Relaxed structures from a DFT study of atomic H adsorbed on Ir(111) precovered with 3.9 NH per nm²

They can include metastable forms and reference structures, such as a clean host or a free molecule. Learned potentials proposed many of the starting structures, and made any amorphous part.

A slab (H4Ir96N4), relaxed in rev-vdW-DF2 with the first 64 atoms held:
104
Lattice="10.9144 0 0 -5.4572 9.4522 0 0 0 27.5" pbc="T T F"
Ir 1.364 0.788 6
Ir 4.093 0.788 6
Ir 6.822 0.788 6
Ir 9.55 0.788 6
Ir 0 3.151 6
Ir 2.729 3.151 6
Ir 5.457 3.151 6
Ir 8.186 3.151 6
Ir -1.364 5.514 6
Ir 1.364 5.514 6
Ir 4.093 5.514 6
Ir 6.822 5.514 6
Ir -2.729 7.877 6
Ir 0 7.877 6
Ir 2.729 7.877 6
Ir 5.457 7.877 6
Ir 0 0 8.228
Ir 2.729 0 8.228
Ir 5.457 0 8.228
Ir 8.186 0 8.228
Ir -1.364 2.363 8.228
Ir 1.364 2.363 8.228
Ir 4.093 2.363 8.228
Ir 6.822 2.363 8.228
Ir -2.729 4.726 8.228
Ir 0 4.726 8.228
Ir 2.729 4.726 8.228
Ir 5.457 4.726 8.228
Ir -4.093 7.089 8.228
Ir -1.364 7.089 8.228
Ir 1.364 7.089 8.228
Ir 4.093 7.089 8.228
Ir 0 1.575 10.456
Ir 2.729 1.575 10.456
Ir 5.457 1.575 10.456
Ir 8.186 1.575 10.456
Ir -1.364 3.938 10.456
Ir 1.364 3.938 10.456
Ir 4.093 3.938 10.456
Ir 6.822 3.938 10.456
Ir -2.729 6.301 10.456
Ir 0 6.301 10.456
Ir 2.729 6.301 10.456
Ir 5.457 6.301 10.456
Ir -4.093 8.665 10.456
Ir -1.364 8.665 10.456
Ir 1.364 8.665 10.456
Ir 4.093 8.665 10.456
Ir 1.364 0.788 12.684
Ir 4.093 0.788 12.684
Ir 6.822 0.788 12.684
Ir 9.55 0.788 12.684
Ir 0 3.151 12.684
Ir 2.729 3.151 12.684
Ir 5.457 3.151 12.684
Ir 8.186 3.151 12.684
Ir -1.364 5.514 12.684
Ir 1.364 5.514 12.684
Ir 4.093 5.514 12.684
Ir 6.822 5.514 12.684
Ir -2.729 7.877 12.684
Ir 0 7.877 12.684
Ir 2.729 7.877 12.684
Ir 5.457 7.877 12.684
Ir 2.734 0.001 14.896
Ir 8.192 0.001 14.896
Ir -1.362 2.358 14.896
Ir 1.363 2.364 14.88
Ir 4.095 2.358 14.896
Ir 6.82 2.364 14.88
Ir -2.722 4.722 14.904
Ir 0.006 4.727 14.896
Ir 2.735 4.722 14.904
Ir 5.463 4.727 14.896
Ir -4.091 7.084 14.896
Ir -1.365 7.09 14.879
Ir 1.367 7.084 14.896
Ir 4.092 7.09 14.879
Ir -5.45 9.448 14.904
Ir 0.007 9.448 14.904
Ir -1.352 3.931 17.051
Ir 4.105 3.931 17.051
Ir -4.08 8.657 17.051
Ir 1.377 8.658 17.051
Ir -0.033 1.542 17.165
Ir 2.783 1.544 17.179
Ir 5.424 1.542 17.165
Ir 8.24 1.544 17.179
Ir 1.377 3.985 17.165
Ir 6.834 3.984 17.165
Ir -2.762 6.268 17.165
Ir 0.054 6.27 17.179
Ir 2.695 6.268 17.165
Ir 5.511 6.27 17.179
Ir -1.352 8.71 17.165
Ir 4.105 8.71 17.165
N 1.37 2.36 18.355
N 6.828 2.359 18.355
N -1.358 7.086 18.356
N 4.099 7.085 18.355
H 1.367 2.363 19.379
H 6.824 2.36 19.379
H -1.362 7.088 19.379
H 4.096 7.087 19.379

A slab (H4Ir96N4), relaxed in rev-vdW-DF2 with the first 64 atoms held:
104
Lattice="10.9144 0 0 -5.4572 9.4522 0 0 0 27.5" pbc="T T F"
Ir 1.364 0.788 6
Ir 4.093 0.788 6
Ir 6.822 0.788 6
Ir 9.55 0.788 6
Ir 0 3.151 6
Ir 2.729 3.151 6
Ir 5.457 3.151 6
Ir 8.186 3.151 6
Ir -1.364 5.514 6
Ir 1.364 5.514 6
Ir 4.093 5.514 6
Ir 6.822 5.514 6
Ir -2.729 7.877 6
Ir 0 7.877 6
Ir 2.729 7.877 6
Ir 5.457 7.877 6
Ir 0 0 8.228
Ir 2.729 0 8.228
Ir 5.457 0 8.228
Ir 8.186 0 8.228
Ir -1.364 2.363 8.228
Ir 1.364 2.363 8.228
Ir 4.093 2.363 8.228
Ir 6.822 2.363 8.228
Ir -2.729 4.726 8.228
Ir 0 4.726 8.228
Ir 2.729 4.726 8.228
Ir 5.457 4.726 8.228
Ir -4.093 7.089 8.228
Ir -1.364 7.089 8.228
Ir 1.364 7.089 8.228
Ir 4.093 7.089 8.228
Ir 0 1.575 10.456
Ir 2.729 1.575 10.456
Ir 5.457 1.575 10.456
Ir 8.186 1.575 10.456
Ir -1.364 3.938 10.456
Ir 1.364 3.938 10.456
Ir 4.093 3.938 10.456
Ir 6.822 3.938 10.456
Ir -2.729 6.301 10.456
Ir 0 6.301 10.456
Ir 2.729 6.301 10.456
Ir 5.457 6.301 10.456
Ir -4.093 8.665 10.456
Ir -1.364 8.665 10.456
Ir 1.364 8.665 10.456
Ir 4.093 8.665 10.456
Ir 1.364 0.788 12.684
Ir 4.093 0.788 12.684
Ir 6.822 0.788 12.684
Ir 9.55 0.788 12.684
Ir 0 3.151 12.684
Ir 2.729 3.151 12.684
Ir 5.457 3.151 12.684
Ir 8.186 3.151 12.684
Ir -1.364 5.514 12.684
Ir 1.364 5.514 12.684
Ir 4.093 5.514 12.684
Ir 6.822 5.514 12.684
Ir -2.729 7.877 12.684
Ir 0 7.877 12.684
Ir 2.729 7.877 12.684
Ir 5.457 7.877 12.684
Ir 0.003 0 14.906
Ir 1.363 2.367 14.9
Ir 4.102 2.36 14.889
Ir 6.825 2.362 14.901
Ir 9.547 2.359 14.902
Ir -2.708 4.728 14.909
Ir 0.006 4.732 14.899
Ir 2.729 4.726 14.911
Ir 5.458 4.735 14.895
Ir -1.359 7.087 14.87
Ir 1.371 7.093 14.924
Ir 4.091 7.089 14.871
Ir 6.824 7.08 14.911
Ir -2.728 9.443 14.892
Ir 0.001 9.441 14.9
Ir 2.736 9.442 14.898
Ir 2.788 1.546 17.081
Ir 4.102 3.886 17.063
Ir 6.831 3.979 17.079
Ir 2.692 6.259 17.149
Ir -4.09 8.707 17.055
Ir 1.368 8.669 17.138
Ir 0.005 1.53 17.158
Ir 5.432 1.588 17.181
Ir 8.175 1.569 17.157
Ir -1.388 3.892 17.154
Ir 1.405 3.939 17.169
Ir -2.756 6.259 17.164
Ir 0.032 6.311 17.161
Ir 5.502 6.258 17.172
Ir -1.403 8.676 17.16
Ir 4.135 8.677 17.156
N 6.808 0.787 18.414
N 0.018 3.128 18.391
N -1.375 7.075 18.38
N 4.094 7.06 18.359
H 6.814 0.801 19.437
H 0.022 3.118 19.415
H 4.097 7.049 19.383
H -1.38 7.072 19.405

A slab (H4Ir96N4), relaxed in rev-vdW-DF2 with the first 64 atoms held:
104
Lattice="10.9144 0 0 -5.4572 9.4522 0 0 0 27.5" pbc="T T F"
Ir 1.364 0.788 6
Ir 4.093 0.788 6
Ir 6.822 0.788 6
Ir 9.55 0.788 6
Ir 0 3.151 6
Ir 2.729 3.151 6
Ir 5.457 3.151 6
Ir 8.186 3.151 6
Ir -1.364 5.514 6
Ir 1.364 5.514 6
Ir 4.093 5.514 6
Ir 6.822 5.514 6
Ir -2.729 7.877 6
Ir 0 7.877 6
Ir 2.729 7.877 6
Ir 5.457 7.877 6
Ir 0 0 8.228
Ir 2.729 0 8.228
Ir 5.457 0 8.228
Ir 8.186 0 8.228
Ir -1.364 2.363 8.228
Ir 1.364 2.363 8.228
Ir 4.093 2.363 8.228
Ir 6.822 2.363 8.228
Ir -2.729 4.726 8.228
Ir 0 4.726 8.228
Ir 2.729 4.726 8.228
Ir 5.457 4.726 8.228
Ir -4.093 7.089 8.228
Ir -1.364 7.089 8.228
Ir 1.364 7.089 8.228
Ir 4.093 7.089 8.228
Ir 0 1.575 10.456
Ir 2.729 1.575 10.456
Ir 5.457 1.575 10.456
Ir 8.186 1.575 10.456
Ir -1.364 3.938 10.456
Ir 1.364 3.938 10.456
Ir 4.093 3.938 10.456
Ir 6.822 3.938 10.456
Ir -2.729 6.301 10.456
Ir 0 6.301 10.456
Ir 2.729 6.301 10.456
Ir 5.457 6.301 10.456
Ir -4.093 8.665 10.456
Ir -1.364 8.665 10.456
Ir 1.364 8.665 10.456
Ir 4.093 8.665 10.456
Ir 1.364 0.788 12.684
Ir 4.093 0.788 12.684
Ir 6.822 0.788 12.684
Ir 9.55 0.788 12.684
Ir 0 3.151 12.684
Ir 2.729 3.151 12.684
Ir 5.457 3.151 12.684
Ir 8.186 3.151 12.684
Ir -1.364 5.514 12.684
Ir 1.364 5.514 12.684
Ir 4.093 5.514 12.684
Ir 6.822 5.514 12.684
Ir -2.729 7.877 12.684
Ir 0 7.877 12.684
Ir 2.729 7.877 12.684
Ir 5.457 7.877 12.684
Ir 0.006 0.006 14.899
Ir -1.361 2.361 14.859
Ir 1.362 2.355 14.899
Ir 4.097 2.36 14.928
Ir 6.827 2.369 14.898
Ir 0.005 4.723 14.927
Ir 2.735 4.733 14.899
Ir 5.461 4.724 14.859
Ir 8.183 4.718 14.898
Ir -4.088 7.087 14.927
Ir -1.358 7.096 14.899
Ir 1.368 7.087 14.859
Ir 4.09 7.081 14.898
Ir -0.002 9.444 14.898
Ir 2.733 9.45 14.927
Ir -2.725 9.45 14.86
Ir -0.009 1.58 17.14
Ir 5.498 1.552 17.072
Ir 1.405 3.915 17.072
Ir 6.813 3.943 17.141
Ir -2.688 6.278 17.072
Ir 2.72 6.306 17.141
Ir 4.134 8.641 17.072
Ir -1.373 8.67 17.14
Ir 2.722 1.623 17.17
Ir 8.14 1.557 17.171
Ir 4.047 3.92 17.171
Ir -1.371 3.988 17.171
Ir -0.046 6.282 17.171
Ir 5.451 6.351 17.171
Ir -4.138 8.646 17.171
Ir 1.358 8.714 17.171
N 2.712 0.009 18.375
N 9.533 2.373 18.375
N 5.44 4.736 18.374
N 1.347 7.099 18.375
H 2.72 0.004 19.399
H 9.541 2.369 19.398
H 5.448 4.732 19.398
H 1.355 7.095 19.398

A slab (H4Ir96N4), relaxed in rev-vdW-DF2 with the first 64 atoms held:
104
Lattice="10.9144 0 0 -5.4572 9.4522 0 0 0 27.5" pbc="T T F"
Ir 1.364 0.788 6
Ir 4.093 0.788 6
Ir 6.822 0.788 6
Ir 9.55 0.788 6
Ir 0 3.151 6
Ir 2.729 3.151 6
Ir 5.457 3.151 6
Ir 8.186 3.151 6
Ir -1.364 5.514 6
Ir 1.364 5.514 6
Ir 4.093 5.514 6
Ir 6.822 5.514 6
Ir -2.729 7.877 6
Ir 0 7.877 6
Ir 2.729 7.877 6
Ir 5.457 7.877 6
Ir 0 0 8.228
Ir 2.729 0 8.228
Ir 5.457 0 8.228
Ir 8.186 0 8.228
Ir -1.364 2.363 8.228
Ir 1.364 2.363 8.228
Ir 4.093 2.363 8.228
Ir 6.822 2.363 8.228
Ir -2.729 4.726 8.228
Ir 0 4.726 8.228
Ir 2.729 4.726 8.228
Ir 5.457 4.726 8.228
Ir -4.093 7.089 8.228
Ir -1.364 7.089 8.228
Ir 1.364 7.089 8.228
Ir 4.093 7.089 8.228
Ir 0 1.575 10.456
Ir 2.729 1.575 10.456
Ir 5.457 1.575 10.456
Ir 8.186 1.575 10.456
Ir -1.364 3.938 10.456
Ir 1.364 3.938 10.456
Ir 4.093 3.938 10.456
Ir 6.822 3.938 10.456
Ir -2.729 6.301 10.456
Ir 0 6.301 10.456
Ir 2.729 6.301 10.456
Ir 5.457 6.301 10.456
Ir -4.093 8.665 10.456
Ir -1.364 8.665 10.456
Ir 1.364 8.665 10.456
Ir 4.093 8.665 10.456
Ir 1.364 0.788 12.684
Ir 4.093 0.788 12.684
Ir 6.822 0.788 12.684
Ir 9.55 0.788 12.684
Ir 0 3.151 12.684
Ir 2.729 3.151 12.684
Ir 5.457 3.151 12.684
Ir 8.186 3.151 12.684
Ir -1.364 5.514 12.684
Ir 1.364 5.514 12.684
Ir 4.093 5.514 12.684
Ir 6.822 5.514 12.684
Ir -2.729 7.877 12.684
Ir 0 7.877 12.684
Ir 2.729 7.877 12.684
Ir 5.457 7.877 12.684
Ir 2.721 0.001 14.913
Ir 8.196 0.003 14.902
Ir -1.351 2.358 14.903
Ir 1.363 2.359 14.863
Ir 4.084 2.366 14.899
Ir 6.828 2.369 14.893
Ir -2.722 4.729 14.891
Ir 0.003 4.707 14.91
Ir 2.733 4.725 14.914
Ir 5.472 4.73 14.902
Ir -1.37 7.084 14.904
Ir 1.371 7.086 14.893
Ir 4.102 7.086 14.909
Ir 6.819 7.09 14.857
Ir 0.01 9.446 14.887
Ir 5.461 9.439 14.927
Ir 0.01 1.54 17.146
Ir 5.427 1.545 17.077
Ir 8.186 1.586 17.148
Ir 1.375 3.991 17.148
Ir 4.135 3.962 17.063
Ir -0.036 6.271 17.078
Ir -4.09 8.653 17.127
Ir -1.301 8.67 17.067
Ir 4.08 8.703 17.144
Ir 2.788 1.548 17.16
Ir 6.791 3.907 17.167
Ir -1.368 3.967 17.161
Ir -2.687 6.323 17.163
Ir 2.724 6.267 17.165
Ir 5.471 6.258 17.163
Ir 1.34 8.69 17.169
N 1.392 2.374 18.353
N 8.182 3.157 18.415
N -4.082 7.084 18.396
N 2.717 7.871 18.392
H 1.401 2.374 19.377
H 8.176 3.143 19.438
H -4.075 7.091 19.42
H 2.711 7.872 19.416

A slab (H5Ir96N4), relaxed in rev-vdW-DF2 with the first 64 atoms held:
105
Lattice="10.9144 0 0 -5.4572 9.4522 0 0 0 27.5" pbc="T T F"
Ir 1.364 0.788 6
Ir 4.093 0.788 6
Ir 6.822 0.788 6
Ir 9.55 0.788 6
Ir 0 3.151 6
Ir 2.729 3.151 6
Ir 5.457 3.151 6
Ir 8.186 3.151 6
Ir -1.364 5.514 6
Ir 1.364 5.514 6
Ir 4.093 5.514 6
Ir 6.822 5.514 6
Ir -2.729 7.877 6
Ir 0 7.877 6
Ir 2.729 7.877 6
Ir 5.457 7.877 6
Ir 0 0 8.228
Ir 2.729 0 8.228
Ir 5.457 0 8.228
Ir 8.186 0 8.228
Ir -1.364 2.363 8.228
Ir 1.364 2.363 8.228
Ir 4.093 2.363 8.228
Ir 6.822 2.363 8.228
Ir -2.729 4.726 8.228
Ir 0 4.726 8.228
Ir 2.729 4.726 8.228
Ir 5.457 4.726 8.228
Ir -4.093 7.089 8.228
Ir -1.364 7.089 8.228
Ir 1.364 7.089 8.228
Ir 4.093 7.089 8.228
Ir 0 1.575 10.456
Ir 2.729 1.575 10.456
Ir 5.457 1.575 10.456
Ir 8.186 1.575 10.456
Ir -1.364 3.938 10.456
Ir 1.364 3.938 10.456
Ir 4.093 3.938 10.456
Ir 6.822 3.938 10.456
Ir -2.729 6.301 10.456
Ir 0 6.301 10.456
Ir 2.729 6.301 10.456
Ir 5.457 6.301 10.456
Ir -4.093 8.665 10.456
Ir -1.364 8.665 10.456
Ir 1.364 8.665 10.456
Ir 4.093 8.665 10.456
Ir 1.364 0.788 12.684
Ir 4.093 0.788 12.684
Ir 6.822 0.788 12.684
Ir 9.55 0.788 12.684
Ir 0 3.151 12.684
Ir 2.729 3.151 12.684
Ir 5.457 3.151 12.684
Ir 8.186 3.151 12.684
Ir -1.364 5.514 12.684
Ir 1.364 5.514 12.684
Ir 4.093 5.514 12.684
Ir 6.822 5.514 12.684
Ir -2.729 7.877 12.684
Ir 0 7.877 12.684
Ir 2.729 7.877 12.684
Ir 5.457 7.877 12.684
Ir -1.36 2.364 14.895
Ir 1.371 2.358 14.902
Ir 4.103 2.365 14.9
Ir 6.83 2.357 14.901
Ir 0.003 4.722 14.893
Ir 2.726 4.73 14.881
Ir 5.457 4.723 14.893
Ir 8.183 4.726 14.878
Ir -4.088 7.089 14.896
Ir -1.355 7.086 14.9
Ir 1.375 7.092 14.908
Ir 4.091 7.084 14.911
Ir -2.727 9.446 14.895
Ir 0.001 9.449 14.882
Ir 2.727 9.439 14.905
Ir 5.453 9.451 14.874
Ir 2.738 1.568 17.05
Ir 8.198 1.576 17.05
Ir -0.01 6.281 17.046
Ir 5.477 6.29 17.051
Ir 4.1 8.654 17.126
Ir 0.01 1.62 17.171
Ir 5.471 1.614 17.16
Ir -1.312 3.906 17.179
Ir 1.33 3.903 17.159
Ir 4.141 3.913 17.177
Ir 6.786 3.905 17.161
Ir -2.719 6.347 17.164
Ir 2.756 6.319 17.221
Ir -4.041 8.634 17.185
Ir -1.401 8.633 17.161
Ir 1.4 8.662 17.238
N 0.015 0.002 18.371
N 5.41 0.026 18.387
N -2.726 4.722 18.355
N 2.732 4.665 18.385
H 2.029 7.469 18.403
H 0.004 0.001 19.395
H 5.38 0.036 19.41
H 2.722 4.64 19.408
H 8.184 4.723 19.379

A slab (H5Ir96N4), relaxed in rev-vdW-DF2 with the first 64 atoms held:
105
Lattice="10.9144 0 0 -5.4572 9.4522 0 0 0 27.5" pbc="T T F"
Ir 1.364 0.788 6
Ir 4.093 0.788 6
Ir 6.822 0.788 6
Ir 9.55 0.788 6
Ir 0 3.151 6
Ir 2.729 3.151 6
Ir 5.457 3.151 6
Ir 8.186 3.151 6
Ir -1.364 5.514 6
Ir 1.364 5.514 6
Ir 4.093 5.514 6
Ir 6.822 5.514 6
Ir -2.729 7.877 6
Ir 0 7.877 6
Ir 2.729 7.877 6
Ir 5.457 7.877 6
Ir 0 0 8.228
Ir 2.729 0 8.228
Ir 5.457 0 8.228
Ir 8.186 0 8.228
Ir -1.364 2.363 8.228
Ir 1.364 2.363 8.228
Ir 4.093 2.363 8.228
Ir 6.822 2.363 8.228
Ir -2.729 4.726 8.228
Ir 0 4.726 8.228
Ir 2.729 4.726 8.228
Ir 5.457 4.726 8.228
Ir -4.093 7.089 8.228
Ir -1.364 7.089 8.228
Ir 1.364 7.089 8.228
Ir 4.093 7.089 8.228
Ir 0 1.575 10.456
Ir 2.729 1.575 10.456
Ir 5.457 1.575 10.456
Ir 8.186 1.575 10.456
Ir -1.364 3.938 10.456
Ir 1.364 3.938 10.456
Ir 4.093 3.938 10.456
Ir 6.822 3.938 10.456
Ir -2.729 6.301 10.456
Ir 0 6.301 10.456
Ir 2.729 6.301 10.456
Ir 5.457 6.301 10.456
Ir -4.093 8.665 10.456
Ir -1.364 8.665 10.456
Ir 1.364 8.665 10.456
Ir 4.093 8.665 10.456
Ir 1.364 0.788 12.684
Ir 4.093 0.788 12.684
Ir 6.822 0.788 12.684
Ir 9.55 0.788 12.684
Ir 0 3.151 12.684
Ir 2.729 3.151 12.684
Ir 5.457 3.151 12.684
Ir 8.186 3.151 12.684
Ir -1.364 5.514 12.684
Ir 1.364 5.514 12.684
Ir 4.093 5.514 12.684
Ir 6.822 5.514 12.684
Ir -2.729 7.877 12.684
Ir 0 7.877 12.684
Ir 2.729 7.877 12.684
Ir 5.457 7.877 12.684
Ir 2.746 0 14.91
Ir 5.468 0.007 14.899
Ir 10.909 0.004 14.905
Ir 1.365 2.351 14.91
Ir 4.098 2.361 14.869
Ir 6.831 2.363 14.924
Ir 9.547 2.36 14.869
Ir -2.722 4.716 14.897
Ir 0.003 4.726 14.906
Ir 2.732 4.722 14.893
Ir 5.457 4.719 14.9
Ir -4.094 7.091 14.898
Ir -1.368 7.084 14.9
Ir 1.366 7.096 14.899
Ir 4.101 7.088 14.896
Ir 2.738 9.447 14.925
Ir 8.146 1.539 17.143
Ir 6.827 3.939 17.134
Ir 1.369 3.979 17.054
Ir 2.781 6.262 17.076
Ir 4.103 8.614 17.133
Ir -4.069 8.703 17.077
Ir 0.05 1.539 17.161
Ir 2.703 1.533 17.163
Ir 5.489 1.585 17.16
Ir 4.055 3.947 17.161
Ir -1.321 3.952 17.154
Ir -2.74 6.294 17.158
Ir 0.005 6.256 17.156
Ir 5.437 6.297 17.174
Ir -1.389 8.616 17.152
Ir 1.386 8.665 17.164
N 4.083 2.347 18.382
N 9.553 2.333 18.352
N 6.811 5.505 18.414
N 0.011 7.85 18.395
H 4.11 8.6 18.739
H 4.076 2.346 19.406
H 9.56 2.314 19.377
H 6.813 5.519 19.438
H 0.014 7.843 19.419

A slab (H5Ir96N4), relaxed in rev-vdW-DF2 with the first 64 atoms held:
105
Lattice="10.9144 0 0 -5.4572 9.4522 0 0 0 27.5" pbc="T T F"
Ir 1.364 0.788 6
Ir 4.093 0.788 6
Ir 6.822 0.788 6
Ir 9.55 0.788 6
Ir 0 3.151 6
Ir 2.729 3.151 6
Ir 5.457 3.151 6
Ir 8.186 3.151 6
Ir -1.364 5.514 6
Ir 1.364 5.514 6
Ir 4.093 5.514 6
Ir 6.822 5.514 6
Ir -2.729 7.877 6
Ir 0 7.877 6
Ir 2.729 7.877 6
Ir 5.457 7.877 6
Ir 0 0 8.228
Ir 2.729 0 8.228
Ir 5.457 0 8.228
Ir 8.186 0 8.228
Ir -1.364 2.363 8.228
Ir 1.364 2.363 8.228
Ir 4.093 2.363 8.228
Ir 6.822 2.363 8.228
Ir -2.729 4.726 8.228
Ir 0 4.726 8.228
Ir 2.729 4.726 8.228
Ir 5.457 4.726 8.228
Ir -4.093 7.089 8.228
Ir -1.364 7.089 8.228
Ir 1.364 7.089 8.228
Ir 4.093 7.089 8.228
Ir 0 1.575 10.456
Ir 2.729 1.575 10.456
Ir 5.457 1.575 10.456
Ir 8.186 1.575 10.456
Ir -1.364 3.938 10.456
Ir 1.364 3.938 10.456
Ir 4.093 3.938 10.456
Ir 6.822 3.938 10.456
Ir -2.729 6.301 10.456
Ir 0 6.301 10.456
Ir 2.729 6.301 10.456
Ir 5.457 6.301 10.456
Ir -4.093 8.665 10.456
Ir -1.364 8.665 10.456
Ir 1.364 8.665 10.456
Ir 4.093 8.665 10.456
Ir 1.364 0.788 12.684
Ir 4.093 0.788 12.684
Ir 6.822 0.788 12.684
Ir 9.55 0.788 12.684
Ir 0 3.151 12.684
Ir 2.729 3.151 12.684
Ir 5.457 3.151 12.684
Ir 8.186 3.151 12.684
Ir -1.364 5.514 12.684
Ir 1.364 5.514 12.684
Ir 4.093 5.514 12.684
Ir 6.822 5.514 12.684
Ir -2.729 7.877 12.684
Ir 0 7.877 12.684
Ir 2.729 7.877 12.684
Ir 5.457 7.877 12.684
Ir 2.733 0 14.883
Ir 8.182 0 14.882
Ir -1.355 2.358 14.903
Ir 1.372 2.363 14.896
Ir 4.101 2.356 14.902
Ir 6.828 2.361 14.894
Ir -2.726 4.721 14.896
Ir 0 4.729 14.876
Ir 2.733 4.721 14.897
Ir 5.457 4.728 14.879
Ir -4.083 7.084 14.902
Ir -1.352 7.096 14.905
Ir 1.369 7.092 14.912
Ir 4.098 7.09 14.894
Ir 0.004 9.441 14.909
Ir 5.462 9.442 14.901
Ir 5.472 1.593 17.046
Ir 0.014 1.569 17.051
Ir -2.721 6.289 17.05
Ir 0.015 6.299 17.128
Ir 2.751 6.288 17.051
Ir 2.741 1.622 17.163
Ir 8.202 1.622 17.162
Ir -1.396 3.906 17.174
Ir 1.42 3.907 17.189
Ir 4.06 3.905 17.167
Ir 6.878 3.907 17.183
Ir 5.471 6.348 17.164
Ir -4.118 8.631 17.164
Ir -1.342 8.633 17.239
Ir 1.365 8.63 17.223
Ir 4.142 8.633 17.181
N 2.684 0.027 18.389
N 8.243 0.026 18.387
N 0.007 4.711 18.372
N 5.465 4.724 18.358
H 0.004 8.686 18.404
H 2.662 0.047 19.413
H 8.258 0.047 19.411
H 0.004 4.722 19.397
H 5.462 4.727 19.382

A slab (H5Ir96N4), relaxed in rev-vdW-DF2 with the first 64 atoms held:
105
Lattice="10.9144 0 0 -5.4572 9.4522 0 0 0 27.5" pbc="T T F"
Ir 1.364 0.788 6
Ir 4.093 0.788 6
Ir 6.822 0.788 6
Ir 9.55 0.788 6
Ir 0 3.151 6
Ir 2.729 3.151 6
Ir 5.457 3.151 6
Ir 8.186 3.151 6
Ir -1.364 5.514 6
Ir 1.364 5.514 6
Ir 4.093 5.514 6
Ir 6.822 5.514 6
Ir -2.729 7.877 6
Ir 0 7.877 6
Ir 2.729 7.877 6
Ir 5.457 7.877 6
Ir 0 0 8.228
Ir 2.729 0 8.228
Ir 5.457 0 8.228
Ir 8.186 0 8.228
Ir -1.364 2.363 8.228
Ir 1.364 2.363 8.228
Ir 4.093 2.363 8.228
Ir 6.822 2.363 8.228
Ir -2.729 4.726 8.228
Ir 0 4.726 8.228
Ir 2.729 4.726 8.228
Ir 5.457 4.726 8.228
Ir -4.093 7.089 8.228
Ir -1.364 7.089 8.228
Ir 1.364 7.089 8.228
Ir 4.093 7.089 8.228
Ir 0 1.575 10.456
Ir 2.729 1.575 10.456
Ir 5.457 1.575 10.456
Ir 8.186 1.575 10.456
Ir -1.364 3.938 10.456
Ir 1.364 3.938 10.456
Ir 4.093 3.938 10.456
Ir 6.822 3.938 10.456
Ir -2.729 6.301 10.456
Ir 0 6.301 10.456
Ir 2.729 6.301 10.456
Ir 5.457 6.301 10.456
Ir -4.093 8.665 10.456
Ir -1.364 8.665 10.456
Ir 1.364 8.665 10.456
Ir 4.093 8.665 10.456
Ir 1.364 0.788 12.684
Ir 4.093 0.788 12.684
Ir 6.822 0.788 12.684
Ir 9.55 0.788 12.684
Ir 0 3.151 12.684
Ir 2.729 3.151 12.684
Ir 5.457 3.151 12.684
Ir 8.186 3.151 12.684
Ir -1.364 5.514 12.684
Ir 1.364 5.514 12.684
Ir 4.093 5.514 12.684
Ir 6.822 5.514 12.684
Ir -2.729 7.877 12.684
Ir 0 7.877 12.684
Ir 2.729 7.877 12.684
Ir 5.457 7.877 12.684
Ir 8.195 0.002 14.92
Ir -1.357 2.353 14.896
Ir 1.369 2.362 14.905
Ir 4.093 2.358 14.89
Ir 6.822 2.353 14.898
Ir -2.726 4.725 14.9
Ir -0.001 4.721 14.899
Ir 2.73 4.728 14.903
Ir 5.465 4.723 14.895
Ir -4.093 7.097 14.894
Ir -1.342 7.09 14.908
Ir 1.372 7.096 14.901
Ir 4.092 7.084 14.924
Ir -2.725 9.443 14.911
Ir 5.455 9.449 14.87
Ir 0.007 9.451 14.869
Ir 2.733 1.618 17.053
Ir 8.193 1.577 17.14
Ir 4.158 3.88 17.105
Ir -2.713 6.344 17.076
Ir -0.03 6.255 17.149
Ir 5.505 6.259 17.085
Ir 4.064 8.643 17.144
Ir 0.046 1.585 17.155
Ir 5.423 1.581 17.16
Ir -1.372 3.93 17.157
Ir 1.36 3.887 17.158
Ir 6.817 3.937 17.171
Ir 2.735 6.322 17.199
Ir -4.045 8.626 17.173
Ir -1.387 8.623 17.164
Ir 1.399 8.678 17.158
H 4.14 5.515 18.151
N 8.183 3.143 18.418
N 1.337 5.475 18.404
N -0.007 9.435 18.384
N 5.464 9.428 18.366
H 8.183 3.16 19.441
H 1.339 5.452 19.427
H -0.01 9.433 19.408
H 5.47 9.419 19.391
